Relaxed point defects in In2AlSb3 (I-4m2)

Each is one defect in a periodic cell, named by the atoms that it adds and removes. Nearby atoms may have rearranged, and its site needn't be the most stable one. Unless it was free, the lattice is the bulk crystal's, which may come from another functional.

One interstitial O atom (Al9In18OSb27, charge -2), loosely relaxed in r2SCAN+rVV10:
55
Lattice="13.5564 0 0 0 13.5564 0 6.7782 6.7782 9.607" pbc="T T T"
Al 9.119 9.772 0.378
Al 9.128 12.788 0.424
O 9.265 11.273 1.344
Sb 6.849 4.478 1.416
Sb 11.347 4.482 1.405
Sb 11.467 8.938 1.409
Sb 6.762 9 1.433
Sb 6.743 13.497 1.446
Sb 11.489 13.567 1.436
Sb 2.324 4.515 1.453
Sb 2.33 9.043 1.469
Sb 2.33 13.509 1.458
In 11.173 11.244 2.976
In 2.28 2.24 3.12
In 6.787 2.205 3.083
In 11.327 2.232 3.095
In 6.77 6.736 3.087
In 11.332 6.724 3.089
In 2.275 6.765 3.15
In 6.65 11.243 3.146
In 15.741 11.275 3.221
Sb 9.054 6.774 4.742
Sb 8.989 11.271 4.741
Sb 4.558 6.856 4.794
Sb 13.549 6.87 4.785
Sb 13.448 11.31 4.833
Sb 4.554 15.762 4.774
Sb 9.059 15.782 4.751
Sb 13.566 15.764 4.772
Sb 4.444 11.303 4.894
In 4.584 4.523 6.335
In 13.478 4.534 6.305
In 9.025 9.042 6.415
In 9.035 13.5 6.413
In 9.029 18.058 6.404
In 13.674 9.098 6.547
In 13.687 13.531 6.534
In 17.911 9.052 6.588
In 17.922 13.562 6.57
Sb 15.798 18.105 7.814
Sb 6.776 9.075 8.098
Sb 11.287 9.068 8.095
Sb 6.779 13.576 8.093
Sb 11.3 13.574 8.091
Sb 6.785 18.103 8.11
Sb 11.291 18.099 8.094
Sb 15.771 8.909 8.395
Sb 15.783 13.852 8.384
Al 15.876 11.374 9.462
Al 6.901 6.828 9.558
Al 11.322 6.813 9.56
Al 6.85 11.327 9.585
Al 11.351 11.323 9.581
Al 6.901 15.823 9.561
Al 11.323 15.827 9.564

One interstitial O atom (Al9In18OSb27, charge -1, atomic moments summing to 0.6 μB), loosely relaxed in r2SCAN+rVV10:
55
Lattice="13.5564 0 0 0 13.5564 0 6.7782 6.7782 9.607" pbc="T T T"
Al 9.068 0.077 0.074
Al 9.067 4.617 0.069
Al 9.008 9.178 0.69
Sb 6.413 8.968 1.391
Sb 11.689 9.004 1.372
Sb 2.287 4.491 1.506
Sb 6.772 4.498 1.496
Sb 11.379 4.513 1.467
Sb 2.29 13.579 1.489
Sb 6.741 13.604 1.461
Sb 11.403 13.612 1.452
Sb 2.232 9.028 1.582
O 9.127 9.24 2.442
In 6.495 11.265 3.018
In 11.592 11.287 3.026
In 6.649 6.786 3.139
In 11.39 6.821 3.095
In 11.287 2.278 3.189
In 15.775 6.724 3.223
In 15.794 11.337 3.21
In 6.756 15.814 3.217
In 15.805 15.806 3.223
Sb 9.057 10.693 4.058
Sb 9.043 6.688 4.633
Sb 9.04 15.614 4.836
Sb 4.469 6.745 4.918
Sb 13.551 6.743 4.93
Sb 4.461 11.403 4.931
Sb 4.503 15.838 4.909
Sb 13.555 15.849 4.895
Sb 13.605 11.423 4.961
In 9.067 12.953 6.045
In 9.045 4.452 6.297
In 9.009 8.953 6.291
In 13.552 9.068 6.498
In 18.028 9.065 6.494
In 13.592 18.045 6.644
In 17.993 18.055 6.641
In 18.022 13.63 6.683
In 13.599 13.665 6.686
Sb 6.97 13.533 8.003
Sb 6.818 9.101 8.072
Sb 11.216 9.091 8.077
Sb 11.145 13.51 8.054
Sb 6.865 18.135 8.094
Sb 11.204 18.109 8.131
Sb 15.792 9.12 8.214
Sb 15.798 18.043 8.439
Sb 15.811 13.804 8.466
Al 7.01 15.798 9.42
Al 11.04 15.781 9.488
Al 6.853 6.847 9.56
Al 11.283 6.844 9.567
Al 11.301 11.321 9.606
Al 6.844 11.351 9.576

One interstitial O atom (Al25In50OSb75), loosely relaxed in r2SCAN+rVV10:
151
Lattice="-11.297 -11.297 -9.607 -11.297 11.297 -9.607 11.297 -11.297 -9.607" pbc="T T T"
In -9.037 -13.554 -25.665
In -9.037 -9.038 -25.676
Sb -6.771 -13.554 -24.012
Sb -11.298 -9.041 -24.017
Sb -6.773 -9.044 -24.017
In -6.761 -15.813 -22.352
In -11.291 -6.786 -22.351
In -11.274 -11.297 -22.35
In -6.755 -11.298 -22.347
In -15.805 -6.775 -22.349
In -6.75 -6.796 -22.342
Sb -4.498 -15.748 -20.681
Sb -9.015 -11.298 -20.671
Sb -4.496 -11.284 -20.668
Sb -13.548 -6.778 -20.671
Sb -9.02 -6.777 -20.687
Sb -4.505 -6.803 -20.651
Sb -18.085 -2.264 -20.664
Sb -13.564 -2.262 -20.663
Sb -9.054 -2.271 -20.632
O -3.961 -3.124 -19.688
Al 0.003 -18.075 -19.206
Al -4.506 -17.966 -19.192
Al -9.016 -13.555 -19.202
Al -4.504 -13.522 -19.192
Al -13.544 -9.038 -19.212
Al -9.001 -9.027 -19.227
Al -4.502 -9.047 -19.188
Al 0.008 -9.046 -19.196
Al -0.02 -4.552 -19.168
Al -18.064 -4.523 -19.201
Al -13.547 -4.521 -19.204
Al -9.028 -4.542 -19.192
Al -18.082 -0.01 -19.193
Al -13.555 -0.007 -19.194
Al -9.014 -0.002 -19.178
Al -0.017 -0.007 -19.212
Al -4.418 -4.649 -19.049
Sb -11.26 -8.99 -17.785
Sb -2.279 -0.037 -17.759
Sb -2.25 -18.08 -17.732
Sb -2.239 -13.571 -17.735
Sb -6.764 -13.542 -17.729
Sb -2.241 -9.066 -17.718
Sb -6.763 -9.042 -17.729
Sb -15.802 -4.509 -17.742
Sb -11.288 -4.506 -17.74
Sb -6.771 -4.54 -17.741
Sb -20.349 -0.005 -17.745
Sb -15.815 0.005 -17.736
Sb -11.288 0.009 -17.737
Sb -6.757 0.003 -17.726
Sb -2.177 -4.679 -17.591
In -6.774 -15.797 -16.051
In -2.246 -15.823 -16.05
In 2.264 -15.818 -16.065
In 2.287 -11.279 -16.064
In -11.198 -11.245 -16.133
In -15.783 -6.766 -16.066
In -11.258 -6.76 -16.065
In -6.753 -6.783 -16.053
In 2.279 -6.765 -16.067
In -15.805 -2.252 -16.06
In -6.743 -2.282 -16.07
In -2.261 -2.317 -16.088
In -11.28 -2.246 -16.062
In -2.258 2.227 -16.08
In -15.804 2.269 -16.062
In -11.288 2.271 -16.063
In -6.771 2.272 -16.057
In -6.745 -11.292 -16.04
In -2.215 -11.322 -16.048
In -2.173 -6.899 -15.926
Sb -4.513 -15.811 -14.396
Sb 0.013 -15.817 -14.392
Sb 4.536 -15.849 -14.418
Sb -9.011 -11.305 -14.384
Sb -4.48 -11.296 -14.391
Sb 0.039 -11.303 -14.38
Sb 4.549 -11.293 -14.402
Sb -9.009 -6.78 -14.39
Sb -4.503 -6.795 -14.374
Sb 4.543 -6.769 -14.416
Sb -13.522 -6.729 -14.413
Sb -4.498 -2.266 -14.397
Sb -0.005 -2.255 -14.408
Sb -13.54 -2.23 -14.405
Sb -9.014 -2.248 -14.413
Sb -13.545 2.287 -14.399
Sb -9.032 2.266 -14.398
Sb -4.507 2.261 -14.403
Sb 0.088 -6.819 -14.316
In 4.423 -13.591 -12.781
In -13.522 -8.984 -12.756
In 4.524 -9.02 -12.751
In -4.526 -13.554 -12.733
In -0.003 -13.562 -12.725
In 0.041 -9.075 -12.676
In -9.021 -9.039 -12.735
In -4.509 -9.047 -12.715
In -13.524 -4.478 -12.738
In -9.013 -4.505 -12.748
In -4.492 -4.521 -12.734
In 0.021 -4.506 -12.734
In -13.532 0.026 -12.738
In -9.017 0.004 -12.741
In -4.5 0.002 -12.745
In -13.542 4.533 -12.713
In -9.026 4.526 -12.741
Sb 6.81 -13.049 -11.387
Sb -11.284 -9.04 -11.06
Sb 6.796 -8.866 -11.099
Sb -11.268 -4.517 -11.06
Sb -6.759 -4.52 -11.064
Sb -2.237 -4.521 -11.054
Sb 2.283 -4.514 -11.059
Sb -11.275 -0.005 -11.058
Sb -6.759 -0.002 -11.064
Sb -2.239 0 -11.066
Sb -11.276 4.509 -11.054
Sb -6.768 4.519 -11.067
Sb -6.769 -9.05 -11.045
Sb -2.247 -9.046 -11.042
Sb 2.303 -9.046 -11.025
Sb -11.351 9.013 -11.041
Al 6.77 -11.06 -9.605
Al -6.773 -6.778 -9.599
Al -2.248 -6.778 -9.592
Al 2.277 -6.766 -9.588
Al -11.276 -2.263 -9.591
Al -6.763 -2.262 -9.601
Al -2.239 -2.256 -9.6
Al -6.77 2.262 -9.606
Sb -9.033 -6.777 -8.137
Sb -4.512 -6.772 -8.137
Sb 0.013 -6.766 -8.132
Sb 4.532 -6.757 -8.122
Sb -9.014 -2.254 -8.125
Sb 0.02 -2.254 -8.136
Sb -4.501 -2.246 -8.141
Sb -9.024 2.271 -8.136
Sb -4.51 2.276 -8.146
Sb -9.029 6.788 -8.141
In -4.498 -4.503 -6.469
In -4.493 0.02 -6.473
In 0.006 -4.509 -6.449
Sb -2.171 0.123 -4.907
Sb -2.258 -4.505 -4.786
Sb 2.262 -4.506 -4.784
In -2.161 -2.138 -3.294
In 2.224 -2.265 -3.098
